Relaxed crystal structures

MgZrN2 (R-3m), relaxed in PBE:
{"group": "R-3m", "cell": {"a": 3.226, "c": 15.456}, "sites": [["Mg", "3a", 0, 0, 0], ["Zr", "3b", 0, 0, 0.5], ["N", "6c", 0, 0, 0.2459]]}

ScTiN2 (R-3m), relaxed in PBE:
{"group": "R-3m", "cell": {"a": 3.078, "c": 15.202}, "sites": [["Sc", "3a", 0, 0, 0], ["Ti", "3b", 0, 0, 0.5], ["N", "6c", 0, 0, 0.2454]]}

AlTi4N3 (P63/mmc), relaxed in PBE:
{"group": "P6_3/mmc", "cell": {"a": 2.993, "c": 23.466}, "sites": [["Ti", "4f", "1/3", "2/3", 0.0538], ["Ti", "4e", 0, 0, 0.1542], ["Al", "2c", "1/3", "2/3", 0.25], ["N", "2a", 0, 0, 0], ["N", "4f", "2/3", "1/3", 0.1055]]}

ScTa3N4 (P63/mmc), relaxed in PBE:
{"group": "P6_3/mmc", "cell": {"a": 3.007, "c": 22.211}, "sites": [["Sc", "2a", 0, 0, 0], ["Ta", "2d", "2/3", "1/3", 0.25], ["Ta", "4f", "2/3", "1/3", 0.1201], ["N", "4f", "1/3", "2/3", 0.0604], ["N", "4f", "1/3", "2/3", 0.1857]]}

ScNbN2 (P63/mmc), relaxed in PBE:
{"group": "P6_3/mmc", "cell": {"a": 3.079, "c": 10.607}, "sites": [["Sc", "2a", 0, 0, 0], ["Nb", "2d", "2/3", "1/3", 0.25], ["N", "4f", "1/3", "2/3", 0.124]]}

ScTi3B4N2 (R-3m), relaxed in PBE:
{"group": "R-3m", "cell": {"a": 3.039, "c": 34.874}, "sites": [["Sc", "3a", 0, 0, 0], ["Ti", "3b", 0, 0, 0.5], ["Ti", "6c", 0, 0, 0.407], ["N", "6c", 0, 0, 0.2952], ["B", "6c", 0, 0, 0.1195], ["B", "6c", 0, 0, 0.2121]]}

Ti2B2N (R-3m), no spin, relaxed in PBE:
{"group": "R-3m", "cell": {"a": 3.012, "c": 34.257}, "sites": [["Ti", "3a", 0, 0, 0], ["Ti", "3b", 0, 0, 0.5], ["Ti", "6c", 0, 0, 0.4053], ["N", "6c", 0, 0, 0.2985], ["B", "6c", 0, 0, 0.1192], ["B", "6c", 0, 0, 0.2132]]}

Ti2VBN2 (Cmcm), no spin, relaxed in PBE:
{"group": "Cmcm", "cell": {"a": 3.02, "b": 25.046, "c": 3.001}, "sites": [["V", "4c", 0, 0.0467, 0.25], ["N", "4c", 0, 0.1247, 0.25], ["Ti", "4c", 0, 0.206, 0.25], ["N", "4c", 0, 0.292, 0.25], ["Ti", "4c", 0, 0.3769, 0.25], ["B", "4c", 0, 0.48, 0.25]]}

Sc2Ti5B6N4 (R-3m), relaxed in PBE:
{"group": "R-3m", "cell": {"a": 3.047, "c": 59.783}, "sites": [["Ti", "3a", 0, 0, 0], ["N", "6c", 0, 0, 0.3534], ["Sc", "6c", 0, 0, 0.2902], ["N", "6c", 0, 0, 0.0647], ["Ti", "6c", 0, 0, 0.419], ["B", "6c", 0, 0, 0.1132], ["B", "6c", 0, 0, 0.2209], ["Ti", "6c", 0, 0, 0.473], ["B", "6c", 0, 0, 0.1667]]}
